Relaxed structures from a DFT study of CO adsorbed on Ru(0001), with a full layer of H in fcc hollows

They can include metastable forms and reference structures, such as a clean host or a free molecule. Learned potentials proposed many of the starting structures, and made any amorphous part.

A slab (CH16ORu64), relaxed in r2SCAN+rVV10 with the first 32 atoms held:
82
Lattice="10.788 0 0 -5.394 9.3427 0 0 0 24" pbc="T T F"
Ru 0 1.557 5
Ru 2.697 1.557 5
Ru 5.394 1.557 5
Ru 8.091 1.557 5
Ru -1.349 3.893 5
Ru 1.349 3.893 5
Ru 4.045 3.893 5
Ru 6.743 3.893 5
Ru -2.697 6.229 5
Ru 0 6.229 5
Ru 2.697 6.229 5
Ru 5.394 6.229 5
Ru -4.045 8.564 5
Ru -1.349 8.564 5
Ru 1.349 8.564 5
Ru 4.045 8.564 5
Ru 1.349 0.779 7.126
Ru 4.045 0.779 7.126
Ru 6.743 0.779 7.126
Ru 9.44 0.779 7.126
Ru 0 3.114 7.126
Ru 2.697 3.114 7.126
Ru 5.394 3.114 7.126
Ru 8.091 3.114 7.126
Ru -1.349 5.45 7.126
Ru 1.349 5.45 7.126
Ru 4.045 5.45 7.126
Ru 6.743 5.45 7.126
Ru -2.697 7.786 7.126
Ru 0 7.786 7.126
Ru 2.697 7.786 7.126
Ru 5.394 7.786 7.126
Ru 0.016 1.56 9.23
Ru 2.699 1.556 9.225
Ru 5.394 1.559 9.236
Ru 8.098 1.554 9.231
Ru -1.339 3.89 9.231
Ru 1.353 3.887 9.224
Ru 4.042 3.889 9.231
Ru 6.741 3.889 9.232
Ru -2.692 6.228 9.225
Ru 0.005 6.225 9.228
Ru 2.702 6.219 9.232
Ru 5.393 6.224 9.238
Ru -4.045 8.559 9.215
Ru -1.347 8.566 9.23
Ru 1.354 8.564 9.229
Ru 4.054 8.565 9.233
Ru 4.075 0.751 11.324
Ru 6.754 0.781 11.337
Ru 9.433 0.768 11.326
Ru 5.43 3.114 11.325
Ru 8.101 3.118 11.329
Ru 6.749 5.45 11.329
Ru -1.346 5.46 11.33
Ru 1.343 5.477 11.328
Ru 4.068 5.482 11.331
Ru -2.689 7.779 11.329
Ru 0.007 7.786 11.327
Ru 2.709 7.787 11.331
Ru 5.401 7.788 11.337
Ru 1.356 0.811 11.389
Ru 0.015 3.112 11.359
Ru 2.703 3.118 11.591
H 8.099 0 12.374
H 4.083 2.281 12.372
H 6.762 2.333 12.375
H 9.421 2.341 12.356
H -2.684 4.673 12.365
H -0.006 4.691 12.369
H 2.657 4.728 12.377
H 5.413 4.679 12.369
H -4.031 7.005 12.367
H -1.349 7.004 12.37
H 1.354 7.006 12.37
H 4.065 7.015 12.379
H -5.374 9.327 12.363
H -2.701 9.319 12.368
H 0.016 9.341 12.374
C 1.319 2.194 12.916
H 3.079 3.361 13.103
O 1.101 2.19 14.074

A slab (CH16ORu64), relaxed in rev-vdW-DF2 with the first 32 atoms held:
82
Lattice="10.8452 0 0 -5.4226 9.3922 0 0 0 24.1272" pbc="T T F"
Ru 0 1.565 5.027
Ru 2.711 1.565 5.027
Ru 5.423 1.565 5.027
Ru 8.134 1.565 5.027
Ru -1.356 3.914 5.027
Ru 1.356 3.914 5.027
Ru 4.066 3.914 5.027
Ru 6.779 3.914 5.027
Ru -2.711 6.262 5.027
Ru 0 6.262 5.027
Ru 2.711 6.262 5.027
Ru 5.423 6.262 5.027
Ru -4.066 8.609 5.027
Ru -1.356 8.609 5.027
Ru 1.356 8.609 5.027
Ru 4.066 8.609 5.027
Ru 1.356 0.783 7.164
Ru 4.066 0.783 7.164
Ru 6.779 0.783 7.164
Ru 9.49 0.783 7.164
Ru 0 3.131 7.164
Ru 2.711 3.131 7.164
Ru 5.423 3.131 7.164
Ru 8.134 3.131 7.164
Ru -1.356 5.479 7.164
Ru 1.356 5.479 7.164
Ru 4.066 5.479 7.164
Ru 6.779 5.479 7.164
Ru -2.711 7.827 7.164
Ru 0 7.827 7.164
Ru 2.711 7.827 7.164
Ru 5.423 7.827 7.164
Ru 0.017 1.556 9.283
Ru 2.701 1.555 9.284
Ru 5.423 1.561 9.277
Ru 8.141 1.562 9.278
Ru -1.349 3.909 9.278
Ru 1.36 3.9 9.281
Ru 4.069 3.912 9.278
Ru 6.783 3.911 9.272
Ru -2.707 6.263 9.277
Ru 0.006 6.261 9.275
Ru 2.715 6.26 9.28
Ru 5.425 6.261 9.278
Ru -4.063 8.624 9.284
Ru -1.357 8.611 9.284
Ru 1.359 8.605 9.275
Ru 4.081 8.612 9.281
Ru 4.091 0.781 11.384
Ru 6.782 0.783 11.386
Ru 9.472 0.778 11.388
Ru -0.005 3.149 11.388
Ru 2.729 3.147 11.389
Ru 5.43 3.131 11.385
Ru 8.135 3.13 11.387
Ru -1.354 5.475 11.386
Ru 1.362 5.48 11.39
Ru 4.071 5.477 11.396
Ru 6.782 5.472 11.385
Ru -2.698 7.807 11.384
Ru 0.009 7.822 11.392
Ru 2.713 7.821 11.39
Ru 5.417 7.804 11.389
Ru 1.362 0.78 11.85
H 8.125 -0.001 12.434
H -1.356 2.349 12.435
H 4.076 2.349 12.437
H 6.787 2.35 12.434
H -0.004 4.705 12.434
H 2.722 4.701 12.44
H 5.435 4.689 12.435
H 8.137 4.688 12.434
H -4.063 7.036 12.437
H -1.34 7.033 12.435
H 1.361 7.041 12.439
H 4.069 7.033 12.44
H 0.018 9.385 12.435
H 1.361 2.529 12.453
H -2.557 9.304 12.456
H 5.268 9.298 12.452
C 1.348 0.786 13.708
O 1.34 0.789 14.864

A slab (CH16ORu64), relaxed in vdW-DF2 with the first 32 atoms held:
82
Lattice="11.1785 0 0 -5.5893 9.6809 0 0 0 24.8688" pbc="T T F"
Ru 0 1.613 5.181
Ru 2.795 1.613 5.181
Ru 5.589 1.613 5.181
Ru 8.384 1.613 5.181
Ru -1.398 4.034 5.181
Ru 1.398 4.034 5.181
Ru 4.191 4.034 5.181
Ru 6.987 4.034 5.181
Ru -2.795 6.455 5.181
Ru 0 6.455 5.181
Ru 2.795 6.455 5.181
Ru 5.589 6.455 5.181
Ru -4.191 8.874 5.181
Ru -1.398 8.874 5.181
Ru 1.398 8.874 5.181
Ru 4.191 8.874 5.181
Ru 1.398 0.807 7.384
Ru 4.191 0.807 7.384
Ru 6.987 0.807 7.384
Ru 9.782 0.807 7.384
Ru 0 3.227 7.384
Ru 2.795 3.227 7.384
Ru 5.589 3.227 7.384
Ru 8.384 3.227 7.384
Ru -1.398 5.647 7.384
Ru 1.398 5.647 7.384
Ru 4.191 5.647 7.384
Ru 6.987 5.647 7.384
Ru -2.795 8.068 7.384
Ru 0 8.068 7.384
Ru 2.795 8.068 7.384
Ru 5.589 8.068 7.384
Ru 0.023 1.6 9.568
Ru 2.78 1.599 9.568
Ru 5.592 1.609 9.563
Ru 8.391 1.61 9.563
Ru -1.391 4.03 9.563
Ru 1.403 4.019 9.57
Ru 4.195 4.033 9.564
Ru 6.992 4.031 9.551
Ru -2.79 6.454 9.563
Ru 0.007 6.454 9.559
Ru 2.798 6.452 9.565
Ru 5.592 6.452 9.563
Ru -4.187 8.895 9.567
Ru -1.399 8.875 9.571
Ru 1.401 8.868 9.56
Ru 4.208 8.877 9.57
Ru 4.218 0.81 11.732
Ru 6.991 0.806 11.738
Ru 9.76 0.804 11.735
Ru -0.008 3.247 11.735
Ru 2.814 3.244 11.738
Ru 5.598 3.228 11.735
Ru 8.382 3.228 11.737
Ru -1.395 5.644 11.738
Ru 1.403 5.648 11.743
Ru 4.195 5.646 11.747
Ru 6.99 5.639 11.735
Ru -2.784 8.043 11.732
Ru 5.585 8.043 11.738
Ru 0.009 8.062 11.745
Ru 2.797 8.063 11.743
Ru 1.405 0.803 12.359
H 4.21 2.428 12.762
H 6.992 2.422 12.763
H 9.769 2.427 12.758
H 1.397 2.589 12.787
H 5.597 4.836 12.764
H 8.385 4.835 12.763
H -0.001 4.857 12.765
H 2.799 4.853 12.768
H 6.989 7.241 12.762
H -1.379 7.252 12.764
H 1.401 7.259 12.769
H 4.184 7.251 12.768
H -2.647 9.596 12.791
H 5.443 9.597 12.787
H 0.017 9.669 12.764
H 2.78 9.674 12.765
C 1.399 0.806 14.244
O 1.395 0.808 15.401

A slab (CH16ORu64), relaxed in RPBE with the first 32 atoms held:
82
Lattice="10.939 0 0 -5.4695 9.4735 0 0 0 24.336" pbc="T T F"
Ru 0 1.579 5.07
Ru 2.735 1.579 5.07
Ru 5.47 1.579 5.07
Ru 8.204 1.579 5.07
Ru -1.368 3.947 5.07
Ru 1.368 3.947 5.07
Ru 4.102 3.947 5.07
Ru 6.837 3.947 5.07
Ru -2.735 6.316 5.07
Ru 0 6.316 5.07
Ru 2.735 6.316 5.07
Ru 5.469 6.316 5.07
Ru -4.102 8.684 5.07
Ru -1.368 8.684 5.07
Ru 1.368 8.684 5.07
Ru 4.102 8.684 5.07
Ru 1.368 0.79 7.226
Ru 4.102 0.79 7.226
Ru 6.837 0.79 7.226
Ru 9.572 0.79 7.226
Ru 0 3.158 7.226
Ru 2.735 3.158 7.226
Ru 5.469 3.158 7.226
Ru 8.204 3.158 7.226
Ru -1.368 5.526 7.226
Ru 1.368 5.526 7.226
Ru 4.102 5.526 7.226
Ru 6.837 5.526 7.226
Ru -2.735 7.895 7.226
Ru 0 7.895 7.226
Ru 2.735 7.895 7.226
Ru 5.47 7.895 7.226
Ru 6.842 3.945 9.347
Ru 0.019 1.569 9.359
Ru 2.722 1.567 9.36
Ru 5.47 1.574 9.357
Ru 8.211 1.576 9.357
Ru -1.361 3.943 9.357
Ru 1.372 3.933 9.361
Ru 4.104 3.946 9.357
Ru -2.73 6.318 9.357
Ru 0.006 6.316 9.353
Ru 2.738 6.314 9.358
Ru 5.471 6.315 9.357
Ru -4.098 8.701 9.359
Ru -1.369 8.685 9.363
Ru 1.37 8.679 9.353
Ru 4.117 8.687 9.361
Ru 4.126 0.787 11.482
Ru 6.841 0.79 11.485
Ru 9.553 0.783 11.485
Ru -0.003 3.178 11.485
Ru 2.749 3.175 11.487
Ru 5.478 3.159 11.483
Ru 8.203 3.159 11.485
Ru -1.366 5.523 11.485
Ru 1.373 5.527 11.489
Ru 4.105 5.524 11.495
Ru 6.84 5.518 11.483
Ru -2.721 7.875 11.481
Ru 0.008 7.89 11.491
Ru 2.737 7.889 11.489
Ru 5.462 7.874 11.487
Ru 1.374 0.786 12.033
H 4.116 2.373 12.511
H 6.845 2.37 12.515
H 9.565 2.373 12.509
H -0.003 4.748 12.515
H 2.743 4.743 12.521
H 5.48 4.731 12.516
H 8.207 4.73 12.515
H -1.352 7.095 12.515
H 1.372 7.103 12.519
H 4.101 7.095 12.521
H 6.84 7.091 12.511
H 0.017 9.466 12.515
H 2.724 9.471 12.515
H 1.37 2.536 12.554
H -2.589 9.39 12.557
H 5.326 9.388 12.554
C 1.367 0.79 13.886
O 1.364 0.792 15.049
